Relaxed structures from a DFT study of these cases:
- a Si dangling bond (backed by three Si, a centre of the Pb family) with added S near the interface of Si4O5N2 on Si(001)
- a Si dangling bond (backed by three Si, a centre of the Pb family) near the interface of Si4O5N2 on Si(001)

They can include metastable forms and reference structures, such as a clean host or a free molecule. Learned potentials proposed many of the starting structures, and made any amorphous part.

A periodic cell (H5N22O54SSi154, charge +1), relaxed in r2SCAN:
236
Lattice="11.5491 0 0 0 11.5491 0 -0.5436 -0.5228 28.8671" pbc="T T T"
O 10.903 7.282 0.153
O 3.302 11.335 0.318
O 0.395 11.362 0.302
Si 10.301 11.407 0.5
Si 9.29 3.837 0.577
O 5.159 6.023 0.599
Si 4.941 11.245 0.629
Si 2.205 3.562 0.672
Si 4.569 7.528 0.661
Si 5.21 3.287 0.833
Si 9.461 7.437 0.996
Si 2.267 7.593 1.004
Si 1.846 11.361 1.118
Si 9.552 1.786 1.806
O 5.533 8.07 1.859
Si 5.475 5.239 2.046
Si 1.784 5.536 2.017
Si 9.545 9.574 1.951
Si 5.483 1.456 2.135
Si 1.837 1.834 2.238
Si 9.366 5.515 2.231
Si 5.521 9.665 2.292
Si 1.813 9.429 2.369
Si 7.577 1.736 3.258
Si 11.345 1.876 3.402
Si 7.383 5.623 3.42
Si 11.395 5.571 3.419
Si 7.61 9.666 3.379
Si 3.64 5.574 3.499
Si 11.332 9.467 3.502
Si 3.695 1.742 3.63
Si 3.675 9.582 3.739
Si 7.486 3.668 4.73
Si 7.489 7.631 4.695
Si 11.354 -0.082 4.764
Si 7.573 -0.049 4.805
Si 11.346 7.512 4.798
Si 3.688 3.708 4.912
Si 11.368 3.722 4.852
Si 3.686 7.527 4.864
Si 3.628 -0.081 5.045
Si 9.398 7.557 6.119
Si 1.652 -0.086 6.239
Si 5.647 -0.094 6.204
Si 9.47 -0.076 6.171
Si 1.733 3.71 6.229
Si 5.633 3.705 6.21
Si 9.403 3.731 6.155
Si 1.722 7.556 6.173
Si 5.628 7.581 6.168
Si 5.639 5.663 7.546
Si 9.403 5.664 7.531
Si 1.693 9.502 7.512
Si 5.601 9.51 7.523
Si 9.438 9.509 7.475
Si 1.707 1.809 7.6
Si 5.611 1.797 7.576
Si 9.441 1.823 7.553
Si 1.73 5.658 7.571
Si 3.634 9.532 8.839
Si 3.665 1.789 8.902
Si 7.522 1.8 8.921
Si 11.347 1.816 8.943
Si 3.686 5.677 8.905
Si 7.521 5.682 8.947
Si 11.337 5.673 8.916
Si 7.529 9.53 8.858
Si 11.34 9.522 8.875
Si 3.675 3.717 10.24
Si 3.646 7.65 10.237
Si 3.644 -0.136 10.253
Si 7.507 -0.133 10.271
Si 11.35 -0.129 10.284
Si 7.505 3.722 10.255
Si 11.352 3.736 10.276
Si 11.354 7.638 10.255
Si 7.524 7.66 10.257
Si 1.744 -0.135 11.646
Si 5.559 -0.132 11.615
Si 9.421 -0.126 11.641
Si 1.756 3.715 11.605
Si 5.584 3.73 11.613
Si 9.415 3.691 11.601
Si 1.726 7.632 11.63
Si 5.576 7.748 11.58
Si 9.447 7.687 11.619
Si 9.44 5.683 12.797
Si 5.554 5.776 12.782
Si 1.743 5.658 12.916
Si 1.732 1.794 12.998
Si 5.571 1.769 12.97
Si 9.387 1.777 13.006
Si 1.78 9.529 13.076
Si 5.593 9.6 13.116
Si 9.436 9.572 13.093
Si 7.496 5.815 14.033
Si -0.247 5.556 14.175
Si 3.711 5.817 14.21
Si -0.221 1.744 14.336
Si 7.454 1.725 14.383
Si 3.668 1.832 14.354
Si -0.153 9.543 14.431
Si 3.675 9.565 14.539
Si 7.533 9.659 14.525
Si 7.258 3.875 15.244
Si 3.683 3.886 15.505
Si -0.191 7.457 15.507
Si 11.121 3.658 15.639
Si 7.492 7.577 15.594
Si -0.183 -0.068 15.875
Si 3.687 0.017 15.876
Si 3.742 7.566 15.851
Si 7.597 -0.009 16.092
Si 1.645 4.144 16.601
Si 8.967 3.861 16.724
Si 5.58 4.46 16.786
Si 9.442 7.091 16.77
Si 1.655 7.141 16.887
Si 5.752 6.814 16.955
Si 1.735 0.309 17.204
Si 5.552 -0.05 17.349
N 9.213 5.424 17.374
O 1.684 5.565 17.424
Si 9.663 -0.031 17.543
O 8.259 2.753 17.783
S 2.226 2.532 17.979
O 1.337 8.091 18.171
O 5.301 10.075 18.2
O 5.97 3.904 18.318
N 9.761 7.587 18.416
N 5.637 1.29 18.51
O 6.243 6.967 18.518
O 9.536 10.185 18.467
O 10.226 1.087 18.649
Si 6.863 2.578 18.634
Si 9.629 5.957 18.923
O 11.03 5.323 19.418
Si 9.394 8.885 19.431
Si 1.822 -0.164 19.544
O 3.402 8.597 19.614
Si 4.42 9.866 19.577
N 3.544 -0.185 19.692
Si 1.785 8.337 19.701
Si 4.535 1.235 19.877
Si 7.106 7.049 19.896
N 7.796 8.644 20.001
O 7.385 2.32 20.139
N 8.432 5.883 20.116
Si 10.784 1.191 20.186
Si 1.881 2.744 20.185
N 1.162 9.908 20.176
N 0.974 1.264 20.259
O 1.327 6.979 20.55
N 3.46 2.395 20.716
O 1.304 4.178 20.738
Si 0.393 5.605 20.724
O 7.57 -0.32 20.786
O 10.368 8.902 20.786
O 5.43 9.658 20.813
H 6.114 6.842 20.95
O 10.453 -0.157 20.995
O 10.127 2.427 20.991
Si 7.034 9.725 21.071
Si 7.064 1.156 21.256
Si -0.164 10.096 21.273
N 5.394 1.09 21.404
Si 8.993 5.612 21.721
N 10.756 5.788 21.996
H 3.026 0.333 22.204
Si 3.924 1.486 22.19
O 8.585 4.134 22.235
Si 9.219 2.657 22.338
O 7.982 1.616 22.5
O 8.11 6.695 22.537
O 7.343 9.261 22.602
O 0.496 10.336 22.736
Si 7.238 7.805 23.32
O 5.647 7.43 23.364
O 10.145 2.469 23.631
O 3.944 2 23.725
Si 10.968 6.13 23.694
H 1.161 4.595 23.807
O 10.829 7.723 24.028
Si 0.985 10.871 24.222
H 7.053 4.377 24.305
N 0.861 5.425 24.301
O 3.225 8.084 24.339
O 2.49 -0.094 24.435
O 9.642 5.525 24.43
O 0.039 0.553 24.646
Si 4.706 7.499 24.685
N 7.844 7.728 24.918
Si 3.567 0.995 24.995
Si 10.47 1.658 24.99
N 7.103 4.931 25.15
N 0.867 9.459 25.163
Si 8.382 6.057 25.311
Si 10.895 8.719 25.325
O 4.597 6.006 25.353
O 9.785 9.891 25.408
O 4.907 0.223 25.455
O 9.191 0.899 25.621
Si 2.198 8.482 25.556
N 5.379 8.595 25.826
O 10.992 2.764 26.025
Si 1.346 5.523 25.965
Si 7.06 8.805 26.038
N 7.272 10.526 26.029
O 3.021 1.911 26.203
Si 5.726 5.122 26.152
O 1.806 7.05 26.205
Si 8.899 10.982 26.243
O 2.474 4.439 26.382
Si 5.942 -0.108 26.678
O 10.856 7.869 26.689
O 2.963 9.355 26.669
N 5.095 3.651 26.787
N 8.862 6.11 26.938
Si 3.402 3.276 27.036
N 0.01 5.235 27.018
Si 4.46 9.08 27.182
O 6.491 1.278 27.314
Si -0.386 3.604 27.385
O 6.285 6.012 27.401
Si 10.448 6.478 27.421
O 7.463 8.35 27.549
O 9.232 10.972 27.832
Si 6.085 2.742 27.926
Si 7.62 6.761 27.941
N 5.108 10.513 27.899
O 0.74 2.816 28.216
O 4.388 7.868 28.227
O 9.913 3.609 28.373
O 7.448 3.438 28.451
H 1.201 7.319 28.518
N 3.2 3.005 28.753

A periodic cell (H5N22O54SSi154, net moment 1 μB), relaxed in r2SCAN:
236
Lattice="11.5491 0 0 0 11.5491 0 -0.5436 -0.5228 28.8671" pbc="T T T"
O 10.906 7.266 0.154
O 0.397 11.341 0.296
O 3.305 11.315 0.321
Si 10.302 11.403 0.491
Si 9.293 3.827 0.577
O 5.16 6.006 0.598
Si 4.944 11.224 0.64
Si 2.2 3.55 0.662
Si 4.569 7.51 0.661
Si 5.207 3.274 0.835
Si 9.462 7.425 0.995
Si 2.267 7.577 1.005
Si 1.846 11.343 1.115
Si 9.555 1.773 1.805
O 5.536 8.052 1.856
Si 9.544 9.563 1.943
Si 5.474 5.224 2.047
Si 1.781 5.519 2.013
Si 5.484 1.441 2.133
Si 1.835 1.818 2.228
Si 9.365 5.503 2.23
Si 5.52 9.644 2.299
Si 1.814 9.413 2.369
Si 7.579 1.717 3.255
Si 11.349 1.857 3.399
Si 7.384 5.605 3.42
Si 11.395 5.555 3.416
Si 7.612 9.648 3.379
Si 3.637 5.555 3.495
Si 11.331 9.451 3.497
Si 3.693 1.721 3.624
Si 3.673 9.561 3.742
Si 7.49 3.648 4.726
Si 7.492 7.611 4.695
Si 7.576 -0.067 4.805
Si 11.372 3.702 4.846
Si 11.348 7.496 4.795
Si 11.357 11.448 4.763
Si 3.688 3.686 4.903
Si 3.686 7.506 4.864
Si 3.631 11.449 5.044
Si 9.409 3.708 6.146
Si 9.402 7.535 6.117
Si 1.655 -0.107 6.239
Si 9.473 -0.096 6.17
Si 1.736 3.688 6.224
Si 5.633 3.681 6.199
Si 1.724 7.535 6.173
Si 5.63 7.559 6.167
Si 5.65 11.433 6.205
Si 9.448 1.804 7.548
Si 5.64 5.634 7.536
Si 9.412 5.637 7.523
Si 1.699 9.481 7.513
Si 5.608 9.487 7.525
Si 9.443 9.487 7.474
Si 1.712 1.79 7.598
Si 5.613 1.78 7.571
Si 1.734 5.634 7.566
Si 3.64 9.508 8.842
Si 3.67 1.77 8.902
Si 7.526 1.785 8.911
Si 11.353 1.796 8.941
Si 3.69 5.649 8.9
Si 7.527 5.644 8.928
Si 11.343 5.647 8.912
Si 7.539 9.503 8.861
Si 11.345 9.499 8.874
Si 3.679 3.695 10.244
Si -0.186 7.611 10.249
Si 3.652 7.618 10.233
Si 7.533 7.609 10.237
Si 3.652 -0.155 10.252
Si -0.191 -0.149 10.28
Si 7.513 -0.144 10.256
Si -0.187 3.713 10.279
Si 7.517 3.7 10.258
Si 1.751 -0.156 11.644
Si 5.574 -0.145 11.606
Si 9.423 -0.137 11.626
Si 1.762 3.689 11.614
Si 5.594 3.71 11.612
Si 9.429 3.662 11.608
Si 1.733 7.601 11.629
Si 9.449 7.63 11.602
Si 5.592 7.707 11.562
Si 9.477 5.642 12.824
Si 5.559 5.75 12.792
Si 1.747 5.631 12.93
Si 1.738 1.768 13.008
Si 5.578 1.754 12.969
Si 9.42 1.753 13.02
Si 9.403 9.532 13.027
Si 1.789 9.503 13.065
Si 5.614 9.565 13.074
Si 7.514 5.797 14.028
Si -0.216 5.49 14.234
Si 3.711 5.795 14.224
Si -0.206 9.497 14.335
Si -0.195 1.687 14.378
Si 7.47 1.722 14.371
Si 3.679 1.821 14.356
Si 3.721 9.554 14.497
Si 7.536 9.642 14.507
Si 7.305 3.867 15.252
Si 3.677 3.863 15.52
Si -0.208 7.465 15.463
Si 7.503 7.561 15.588
Si 11.204 3.579 15.731
Si -0.183 -0.208 15.822
Si 3.71 -0.017 15.843
Si 3.749 7.58 15.834
Si 7.602 -0.01 16.072
Si 9.025 3.845 16.726
Si 1.707 4.144 16.765
Si 5.603 4.442 16.77
Si 9.459 7.086 16.771
Si 1.633 7.239 16.845
Si 5.755 6.799 16.94
Si 1.744 -0.126 17.067
Si 5.557 -0.03 17.346
O 1.595 5.676 17.332
N 9.265 5.415 17.377
Si 9.679 -0.052 17.497
O 8.292 2.741 17.77
O 1.319 8.138 18.164
O 5.321 10.092 18.193
S 2.76 3.153 18.305
O 6.029 3.92 18.306
N 9.784 7.59 18.418
O 9.505 10.189 18.449
N 5.663 1.305 18.514
O 6.266 6.957 18.498
O 10.236 1.085 18.581
Si 6.896 2.578 18.622
Si 9.675 5.957 18.926
Si 1.841 -0.087 19.42
O 11.075 5.334 19.446
Si 9.402 8.898 19.422
O 3.401 8.64 19.6
Si 4.419 9.909 19.559
N 3.558 -0.134 19.66
Si 1.78 8.403 19.685
Si 4.547 1.274 19.896
Si 7.125 7.035 19.876
N 7.809 8.629 19.998
Si 10.838 1.264 20.095
N 1.015 1.382 20.09
O 7.43 2.314 20.123
N 8.46 5.881 20.108
N 1.181 9.989 20.146
Si 1.962 2.864 20.235
O 1.319 7.051 20.559
O 7.619 -0.342 20.773
Si 0.422 5.651 20.76
O 10.374 8.981 20.774
O 5.436 9.678 20.794
N 3.477 2.364 20.863
O 10.164 2.485 20.924
O 1.321 4.244 20.913
H 6.132 6.82 20.929
O 10.525 -0.057 20.965
Si 7.039 9.718 21.052
Si 7.115 1.14 21.229
Si -0.135 10.17 21.236
N 5.453 1.074 21.4
Si 9.007 5.616 21.714
N 10.754 5.835 22.006
Si 3.991 1.409 22.235
O 8.62 4.133 22.233
H 3.181 0.191 22.267
Si 9.271 2.659 22.288
O 8.05 1.601 22.463
O 8.1 6.673 22.544
O 7.332 9.248 22.591
O 0.491 10.358 22.731
Si 7.234 7.796 23.31
O 5.643 7.418 23.367
O 10.196 2.452 23.587
H 1.274 4.717 23.73
Si 10.963 6.137 23.699
O 3.989 1.953 23.764
O 10.802 7.725 24.047
Si 0.98 10.865 24.219
H 7.06 4.369 24.307
N 0.86 5.439 24.305
O 3.225 8.072 24.348
O 9.65 5.515 24.446
O 2.482 -0.106 24.462
O 0.039 0.539 24.679
Si 4.707 7.489 24.688
N 7.84 7.721 24.914
Si 3.569 0.968 25.019
Si 10.468 1.656 24.964
N 7.107 4.921 25.152
N 0.868 9.447 25.16
Si 8.384 6.053 25.307
Si 10.893 8.719 25.334
O 4.599 5.996 25.358
O 9.786 9.891 25.419
O 4.894 0.179 25.492
O 9.177 0.901 25.585
Si 2.197 8.475 25.562
N 5.381 8.584 25.831
O 10.962 2.764 26.015
Si 1.35 5.52 25.963
Si 7.063 8.796 26.036
N 7.274 10.517 26.037
O 3.025 1.896 26.221
Si 5.73 5.112 26.153
O 1.816 7.045 26.225
Si 8.898 10.991 26.233
O 2.477 4.432 26.38
Si 5.944 -0.129 26.698
O 10.86 7.873 26.704
O 2.966 9.35 26.673
N 5.097 3.642 26.79
N 8.864 6.107 26.936
Si 3.403 3.268 27.036
N 0.01 5.231 27.011
Si 4.462 9.066 27.186
O 6.489 1.264 27.325
Si -0.391 3.599 27.372
O 6.288 6.001 27.404
Si 10.45 6.474 27.419
O 7.464 8.341 27.549
O 9.238 11 27.823
Si 6.084 2.731 27.928
Si 7.623 6.753 27.94
N 5.119 10.487 27.918
O 0.741 2.809 28.198
O 4.383 7.848 28.226
O 7.451 3.423 28.45
O 9.919 3.606 28.378
H 1.203 7.305 28.519
N 3.199 2.998 28.754

A periodic cell (H5N22O54SSi154, charge +1), relaxed in r2SCAN:
236
Lattice="11.5491 0 0 0 11.5491 0 -0.5436 -0.5228 28.8671" pbc="T T T"
O 10.916 7.301 0.162
O 0.404 11.345 0.295
O 3.314 11.321 0.324
Si 10.31 11.417 0.5
Si 2.199 3.557 0.646
Si 9.301 3.845 0.553
O 5.159 6.026 0.579
Si 4.583 7.539 0.641
Si 4.957 11.262 0.618
Si 5.194 3.283 0.811
Si 9.473 7.45 1.004
Si 2.284 7.58 1.008
Si 1.855 11.345 1.115
Si 9.573 1.788 1.803
O 5.574 8.072 1.821
Si 5.481 5.232 2.02
Si 1.809 5.518 2.016
Si 9.566 9.577 1.961
Si 5.498 1.46 2.127
Si 1.85 1.82 2.226
Si 9.393 5.51 2.217
Si 5.554 9.662 2.272
Si 1.833 9.414 2.37
Si 7.598 1.707 3.256
Si 11.366 1.844 3.404
Si 11.419 5.541 3.413
Si 7.403 5.587 3.404
Si 7.631 9.639 3.385
Si 3.667 5.549 3.497
Si 11.356 9.439 3.506
Si 3.711 1.711 3.624
Si 3.708 9.553 3.726
Si 7.515 3.634 4.725
Si 7.518 7.59 4.693
Si 7.6 -0.083 4.814
Si 11.398 3.686 4.848
Si 11.38 7.477 4.795
Si 11.381 11.429 4.775
Si 3.721 3.672 4.907
Si 3.721 7.499 4.863
Si 3.663 11.43 5.045
Si 9.436 7.5 6.114
Si 1.766 3.662 6.225
Si 5.666 3.651 6.21
Si 9.437 3.676 6.151
Si 1.758 7.51 6.173
Si 5.664 7.534 6.176
Si 1.687 11.411 6.244
Si 5.679 11.401 6.221
Si 9.498 11.413 6.186
Si 5.677 5.606 7.547
Si 9.45 5.604 7.526
Si 1.732 9.447 7.522
Si 9.481 9.434 7.491
Si 5.653 1.744 7.589
Si 1.746 1.757 7.6
Si 9.481 1.767 7.557
Si 1.77 5.605 7.566
Si 5.647 9.451 7.553
Si 3.702 1.724 8.908
Si 7.57 1.727 8.934
Si -0.159 1.75 8.949
Si -0.167 5.603 8.917
Si 3.723 5.605 8.905
Si 7.572 5.604 8.937
Si -0.162 9.448 8.897
Si 7.586 9.428 8.894
Si 3.667 9.458 8.862
Si 3.712 3.648 10.246
Si -0.145 3.666 10.285
Si 7.567 3.658 10.259
Si 7.567 7.533 10.299
Si -0.147 7.551 10.273
Si 3.675 7.559 10.253
Si 3.691 11.347 10.265
Si 7.601 11.331 10.277
Si -0.138 11.356 10.3
Si 1.801 3.624 11.626
Si 5.637 3.644 11.596
Si 9.474 3.628 11.618
Si 5.594 7.59 11.61
Si 5.642 11.287 11.576
Si 1.796 -0.208 11.679
Si 9.508 -0.181 11.687
Si 1.765 7.51 11.667
Si 9.508 7.579 11.653
Si 5.718 1.654 12.877
Si 5.52 5.622 12.866
Si 9.513 5.582 12.871
Si 1.806 1.726 13.049
Si 1.741 5.527 12.984
Si 9.507 1.749 13.056
Si 1.831 9.423 13.073
Si 5.661 9.469 13.083
Si 9.498 9.48 13.098
Si 7.518 5.767 14.022
Si 3.854 1.612 14.243
Si -0.197 5.412 14.327
Si 7.538 1.695 14.368
Si 3.649 5.556 14.359
Si -0.095 9.422 14.433
Si -0.123 1.727 14.463
Si 3.754 9.368 14.49
Si 7.583 9.604 14.51
Si 7.329 3.845 15.236
Si 3.947 3.511 15.589
Si -0.131 7.359 15.568
Si 7.526 7.528 15.579
Si -0.127 -0.19 15.835
Si 3.835 -0.195 15.767
Si 11.184 3.575 15.933
Si 3.757 7.412 15.868
Si 7.655 -0.036 16.056
Si 9.001 3.85 16.749
Si 5.698 4.437 16.812
Si 9.463 7.076 16.784
Si 1.866 0.257 16.977
Si 5.791 6.787 16.957
Si 1.705 7.02 16.966
S 2.652 2.451 17.122
Si 5.623 -0.057 17.334
N 9.254 5.414 17.424
Si 9.696 -0.035 17.481
O 1.846 5.474 17.563
O 8.285 2.723 17.764
Si 1.189 3.982 17.809
O 1.368 8.063 18.174
O 5.357 10.123 18.253
N 5.655 1.346 18.42
O 6.067 3.952 18.359
N 9.721 7.634 18.421
O 10.214 1.129 18.546
O 6.275 6.988 18.511
O 9.477 10.236 18.456
Si 6.903 2.581 18.617
Si 9.639 6.011 18.962
Si 1.829 0.024 19.377
Si 9.36 8.948 19.429
O 11.087 5.466 19.471
N 3.538 -0.055 19.615
O 3.387 8.725 19.615
Si 4.41 9.988 19.595
Si 4.482 1.4 19.745
Si 1.774 8.475 19.681
Si 7.103 7.097 19.909
N 0.975 1.5 19.973
Si 1.767 3.108 20.02
N 7.77 8.703 20.03
N 1.139 10.083 20.026
Si 10.794 1.328 20.066
O 7.408 2.336 20.117
N 8.437 5.943 20.143
N 3.391 2.612 20.478
O 1.29 7.187 20.623
O 7.498 -0.254 20.839
Si 0.397 5.787 20.83
O 10.367 9.038 20.752
O 10.524 0.01 20.947
O 10.094 2.525 20.907
H 6.093 6.883 20.943
O 5.383 9.752 20.86
O 1.306 4.399 21.003
Si 6.991 9.781 21.102
Si -0.139 10.231 21.186
Si 6.989 1.236 21.255
N 5.3 1.281 21.304
Si 8.98 5.683 21.753
H 2.802 0.655 22.044
Si 3.809 1.719 22.037
N 10.712 5.931 22.034
O 8.598 4.194 22.242
Si 9.203 2.702 22.287
O 7.927 1.705 22.485
O 8.067 6.741 22.558
O 7.311 9.311 22.628
O 0.538 10.39 22.655
Si 7.211 7.856 23.341
O 5.625 7.466 23.368
O 3.917 2.103 23.619
O 10.143 2.466 23.564
H 1.202 4.728 23.742
Si 10.941 6.202 23.73
O 10.785 7.784 24.077
Si 1.006 10.917 24.152
O 2.514 -0.034 24.332
H 7.068 4.4 24.341
N 0.846 5.494 24.299
O 3.216 8.122 24.331
O 9.625 5.566 24.452
O 0.045 0.581 24.598
Si 4.693 7.542 24.691
Si 3.575 1.077 24.889
Si 10.482 1.692 24.942
N 7.823 7.777 24.935
N 0.872 9.517 25.12
N 7.097 4.98 25.168
Si 8.369 6.113 25.326
O 4.912 0.311 25.393
O 4.588 6.056 25.372
Si 10.899 8.79 25.352
O 9.782 9.948 25.432
Si 2.187 8.53 25.54
O 9.21 0.953 25.618
N 5.367 8.648 25.823
O 11.023 2.813 25.959
Si 1.341 5.573 25.958
Si 7.047 8.859 26.05
N 7.265 10.58 26.02
O 3.02 1.979 26.112
Si 5.72 5.172 26.166
O 1.798 7.103 26.205
Si 8.892 11.043 26.249
O 2.468 4.493 26.387
Si 5.921 -0.05 26.635
O 10.877 7.943 26.725
O 2.945 9.406 26.654
N 5.089 3.697 26.787
N 8.864 6.183 26.946
Si 3.395 3.307 27.003
N -0.003 5.277 27.001
Si 4.44 9.129 27.172
O 6.488 1.326 27.279
Si -0.395 3.635 27.339
O 6.286 6.061 27.414
Si 10.455 6.534 27.424
O 7.442 8.407 27.566
O 9.222 11.021 27.84
Si 6.074 2.773 27.916
N 5.091 10.57 27.867
Si 7.619 6.818 27.954
O 0.714 2.848 28.199
O 4.365 7.913 28.218
O 9.874 3.597 28.29
O 7.422 3.465 28.482
H 1.218 7.297 28.521
N 3.188 2.988 28.716

A periodic cell (H5N22O54SSi154, net moment 1 μB), relaxed in r2SCAN:
236
Lattice="11.5491 0 0 0 11.5491 0 -0.5436 -0.5228 28.8671" pbc="T T T"
O 10.913 7.294 0.161
O 0.403 11.346 0.296
O 3.313 11.321 0.323
Si 10.309 11.413 0.503
Si 2.199 3.557 0.644
Si 9.3 3.842 0.556
O 5.158 6.026 0.581
Si 4.582 7.538 0.644
Si 4.957 11.261 0.619
Si 5.195 3.283 0.811
Si 9.471 7.448 1.004
Si 2.284 7.581 1.011
Si 1.854 11.347 1.116
Si 9.573 1.788 1.805
O 5.576 8.072 1.822
Si 5.481 5.232 2.024
Si 1.808 5.518 2.017
Si 9.567 9.575 1.963
Si 5.498 1.461 2.126
Si 1.852 1.823 2.224
Si 9.39 5.509 2.219
Si 5.554 9.663 2.274
Si 1.834 9.417 2.373
Si 7.598 1.711 3.257
Si 11.369 1.85 3.402
Si 11.419 5.544 3.415
Si 7.402 5.59 3.408
Si 7.632 9.642 3.388
Si 3.666 5.55 3.499
Si 11.358 9.443 3.508
Si 3.713 1.715 3.624
Si 3.71 9.556 3.729
Si 7.516 3.637 4.729
Si 7.519 7.594 4.697
Si 7.603 -0.077 4.815
Si 11.401 3.69 4.85
Si 11.382 7.481 4.797
Si 11.387 11.437 4.771
Si 3.723 3.675 4.911
Si 3.723 7.502 4.866
Si 3.667 11.435 5.046
Si 9.438 7.508 6.117
Si 1.768 3.666 6.229
Si 5.668 3.656 6.215
Si 9.44 3.682 6.153
Si 1.759 7.515 6.176
Si 5.666 7.539 6.18
Si 1.69 11.418 6.245
Si 5.682 11.409 6.223
Si 9.505 11.427 6.181
Si 9.455 5.61 7.528
Si 1.736 9.455 7.524
Si 9.489 9.452 7.482
Si 5.656 1.749 7.596
Si 1.75 1.762 7.605
Si 9.486 1.774 7.561
Si 1.774 5.61 7.571
Si 5.681 5.611 7.552
Si 5.652 9.46 7.553
Si 3.705 1.732 8.917
Si 7.575 1.737 8.94
Si -0.163 5.608 8.921
Si 3.727 5.613 8.91
Si 7.578 5.612 8.94
Si -0.161 9.457 8.896
Si 3.672 9.469 8.863
Si 7.599 9.453 8.885
Si -0.155 1.757 8.954
Si -0.138 3.672 10.293
Si 3.716 3.657 10.254
Si 7.57 3.666 10.268
Si -0.138 7.56 10.271
Si 3.687 7.572 10.252
Si 7.595 7.56 10.275
Si 7.596 11.345 10.289
Si -0.138 11.359 10.303
Si 3.691 11.354 10.273
Si 1.806 3.636 11.638
Si 9.481 3.627 11.625
Si 5.641 3.664 11.604
Si 5.633 7.633 11.572
Si 5.635 11.319 11.597
Si 1.793 -0.202 11.683
Si 9.508 -0.18 11.691
Si 1.773 7.518 11.664
Si 9.518 7.576 11.653
Si 5.56 5.681 12.816
Si 5.674 1.684 12.914
Si 9.538 5.579 12.881
Si 1.779 5.548 12.991
Si 1.802 1.728 13.053
Si 9.5 1.744 13.065
Si 1.835 9.428 13.077
Si 5.664 9.483 13.081
Si 9.504 9.474 13.098
Si 7.535 5.755 14.018
Si 3.811 1.697 14.302
Si -0.166 5.395 14.332
Si 3.733 5.629 14.302
Si 7.522 1.698 14.371
Si -0.093 9.406 14.44
Si -0.125 1.711 14.464
Si 3.759 9.392 14.495
Si 7.587 9.598 14.509
Si 7.326 3.841 15.252
Si 3.82 3.66 15.572
Si -0.115 7.339 15.578
Si 7.532 7.519 15.574
Si -0.14 -0.21 15.841
Si 3.801 -0.173 15.771
Si 11.214 3.555 15.939
Si 3.766 7.432 15.862
Si 7.637 -0.043 16.055
Si 9.014 3.834 16.742
Si 5.648 4.423 16.772
Si 9.469 7.061 16.78
Si 5.791 6.766 16.939
Si 1.83 0.163 17.031
Si 1.723 6.978 16.979
S 2.662 2.271 17.213
Si 5.598 -0.072 17.329
N 9.256 5.402 17.419
Si 9.678 -0.053 17.477
O 1.853 5.437 17.588
O 8.272 2.725 17.768
Si 1.265 3.9 17.776
O 1.378 8.015 18.194
O 5.341 10.103 18.25
O 6.018 3.933 18.331
N 5.65 1.318 18.428
N 9.724 7.616 18.422
O 10.19 1.108 18.55
O 6.275 6.972 18.499
O 9.478 10.216 18.457
Si 6.877 2.58 18.603
Si 9.636 5.992 18.957
Si 1.811 -0.039 19.387
Si 9.358 8.927 19.427
O 11.07 5.439 19.482
N 3.524 -0.09 19.632
O 3.39 8.689 19.633
Si 4.402 9.962 19.595
Si 4.457 1.375 19.735
Si 1.777 8.428 19.701
Si 7.096 7.082 19.894
N 0.962 1.452 19.981
Si 1.755 3.067 20.003
N 7.764 8.688 20.023
Si 10.786 1.292 20.065
O 7.379 2.344 20.113
N 8.43 5.93 20.14
N 1.141 10.023 20.077
N 3.375 2.581 20.495
O 1.295 7.138 20.643
O 7.493 -0.263 20.827
Si 0.392 5.743 20.828
O 10.347 9.006 20.766
O 10.511 -0.029 20.945
O 10.083 2.489 20.91
H 6.091 6.87 20.935
O 5.382 9.73 20.859
O 1.287 4.352 21.009
Si 6.99 9.771 21.089
Si 6.971 1.228 21.236
Si -0.153 10.194 21.201
N 5.286 1.252 21.301
Si 8.974 5.665 21.744
Si 3.797 1.692 22.031
N 10.706 5.908 22.038
H 2.8 0.619 22.062
O 8.594 4.176 22.242
Si 9.189 2.679 22.278
O 7.909 1.689 22.474
O 8.064 6.715 22.569
O 7.315 9.298 22.619
O 0.501 10.376 22.682
Si 7.211 7.845 23.331
O 5.623 7.461 23.369
O 3.906 2.086 23.618
O 10.122 2.446 23.567
H 1.246 4.767 23.717
Si 10.937 6.188 23.725
O 10.779 7.772 24.077
Si 0.992 10.908 24.163
O 2.503 -0.049 24.348
H 7.064 4.399 24.336
N 0.843 5.487 24.302
O 3.211 8.115 24.337
O 9.63 5.555 24.466
O 0.041 0.576 24.622
Si 4.691 7.537 24.689
Si 3.568 1.067 24.886
Si 10.471 1.685 24.945
N 7.819 7.769 24.931
N 0.866 9.507 25.133
N 7.095 4.973 25.168
Si 8.367 6.107 25.324
O 4.905 0.301 25.395
O 4.587 6.051 25.372
Si 10.893 8.778 25.351
O 9.777 9.938 25.435
Si 2.183 8.523 25.547
O 9.202 0.945 25.628
N 5.363 8.643 25.822
O 11.007 2.809 25.962
Si 1.339 5.567 25.957
Si 7.044 8.852 26.045
N 7.261 10.573 26.021
O 3.021 1.971 26.114
Si 5.72 5.166 26.164
O 1.8 7.094 26.215
Si 8.888 11.033 26.252
O 2.467 4.487 26.386
Si 5.916 -0.057 26.634
O 10.872 7.933 26.725
O 2.944 9.399 26.659
N 5.088 3.692 26.785
N 8.858 6.176 26.947
Si 3.395 3.301 27.001
N -0.005 5.272 27.001
Si 4.44 9.123 27.173
O 6.483 1.32 27.279
Si -0.398 3.63 27.339
O 6.283 6.054 27.414
Si 10.451 6.525 27.423
O 7.439 8.401 27.563
O 9.217 11.009 27.844
Si 6.074 2.769 27.915
N 5.09 10.564 27.868
Si 7.616 6.813 27.953
O 0.717 2.844 28.194
O 4.367 7.907 28.218
O 9.88 3.598 28.301
O 7.426 3.457 28.475
H 1.217 7.299 28.524
N 3.189 2.988 28.715
